Relaxed surfaces of VW (Pm-3m)

Miller indices refer to the conventional cell with roughly a = 3.1 Å. A slab's termination, or an adsorbate's site, needn't be the most stable one. Unless it was free, the lattice is the bulk crystal's, which may come from another functional.

A (110) slab (7 V and 7 W atoms), relaxed in r2SCAN:
14
Lattice="3.0659 0 0 0 4.3359 0 0 0 27.7476" pbc="T T F"
V 0 0 7.442
W 1.533 2.168 7.404
W 1.533 0 9.527
V 0 2.168 9.527
V 0 0 11.707
W 1.533 2.168 11.705
W 1.533 0 13.874
V 0 2.168 13.874
V 0 0 16.04
W 1.533 2.168 16.043
W 1.533 0 18.22
V 0 2.168 18.22
V 0 0 20.305
W 1.533 2.168 20.344

A (210) slab (22 V and 22 W atoms), relaxed in r2SCAN:
44
Lattice="3.0659 0 0 0 13.7112 0 0 0 29.8224" pbc="T T F"
V 0 0.119 7.591
W 1.533 2.03 8.089
W 1.533 8.685 8.296
V 0 4.062 8.736
V 0 10.82 8.769
W 1.533 6.133 9.323
W 1.533 13.004 9.411
V 0 1.376 10.149
V 0 8.174 10.167
W 1.533 3.438 10.773
W 1.533 10.264 10.775
V 0 5.457 11.444
V 0 12.336 11.492
W 1.533 0.682 12.178
W 1.533 7.503 12.188
V 0 2.738 12.863
V 0 9.582 12.855
W 1.533 4.794 13.528
W 1.533 11.647 13.534
V 0 6.848 14.23
V 0 13.709 14.223
W 1.533 2.057 14.911
W 1.533 8.912 14.911
V 0 4.115 15.6
V 0 10.977 15.593
W 1.533 6.177 16.289
W 1.533 13.031 16.294
V 0 1.375 16.959
V 0 8.243 16.968
W 1.533 3.432 17.644
W 1.533 10.322 17.635
V 0 5.489 18.33
V 0 12.367 18.378
W 1.533 0.676 19.049
W 1.533 7.56 19.047
V 0 2.738 19.674
V 0 9.65 19.656
W 1.533 4.821 20.411
W 1.533 11.692 20.499
V 0 0.051 21.087
V 0 7.005 21.053
W 1.533 9.14 21.527
W 1.533 2.084 21.733
V 0 3.994 22.231

A (211) slab (13 V and 13 W atoms), relaxed in r2SCAN:
26
Lattice="4.3359 0 0 0 5.3103 0 0 0 29.7599" pbc="T T F"
V 0 5.125 7.505
W 0 2.488 7.557
W 2.168 0.865 8.58
V 2.168 3.501 8.631
V 0 1.744 9.862
W 0 4.397 9.853
W 2.168 2.63 11.128
V 2.168 5.289 11.132
W 0 0.868 12.377
V 0 3.524 12.377
V 2.168 1.766 13.623
W 2.168 4.421 13.622
V 0 0 14.88
W 0 2.655 14.88
W 2.168 0.889 16.138
V 2.168 3.544 16.137
V 0 1.787 17.383
W 0 4.442 17.383
V 2.168 0.022 18.628
W 2.168 2.68 18.631
W 0 0.914 19.907
V 0 3.566 19.898
V 2.168 1.809 21.128
W 2.168 4.445 21.18
W 0 2.822 22.203
V 0 0.186 22.255

A (111) slab (9 V and 9 W atoms), relaxed in r2SCAN with the first 8 atoms held:
18
Lattice="4.3359 0 0 2.1679 3.755 0 0 0 29.786" pbc="T T F"
V 4.336 2.503 11.795
W 0 0 12.68
V 2.168 1.252 13.565
W 4.336 2.503 14.45
V 0 0 15.336
W 2.168 1.252 16.221
V 4.336 2.503 17.106
W 0 0 17.991
W 0 0 7.648
V 2.168 1.252 8.345
W 4.336 2.503 9.013
V 0 0 10.032
W 2.168 1.252 10.896
V 2.168 1.252 18.889
W 4.336 2.503 19.756
V 0 0 20.695
W 2.168 1.252 21.447
V 4.336 2.503 22.192

A (310) slab (15 V and 15 W atoms), relaxed in r2SCAN:
30
Lattice="3.0659 0 0 0 9.6953 0 0 0 28.3134" pbc="T T F"
V 0 0.021 7.54
W 1.533 4.675 7.58
W 1.533 1.906 8.302
V 0 6.631 8.319
W 1.533 8.696 9.249
V 0 3.833 9.355
V 0 0.938 10.285
W 1.533 5.797 10.267
W 1.533 2.87 11.271
V 0 7.739 11.25
V 0 4.827 12.223
W 1.533 9.673 12.203
V 0 1.922 13.198
W 1.533 6.782 13.183
W 1.533 3.878 14.157
V 0 8.726 14.157
W 1.533 0.975 15.13
V 0 5.834 15.115
V 0 2.93 16.091
W 1.533 7.778 16.111
W 1.533 4.887 17.043
V 0 0.017 17.063
W 1.533 1.96 18.047
V 0 6.818 18.029
V 0 3.924 18.959
W 1.533 8.756 19.064
V 0 1.126 19.994
W 1.533 5.85 20.012
W 1.533 3.081 20.733
V 0 7.735 20.774
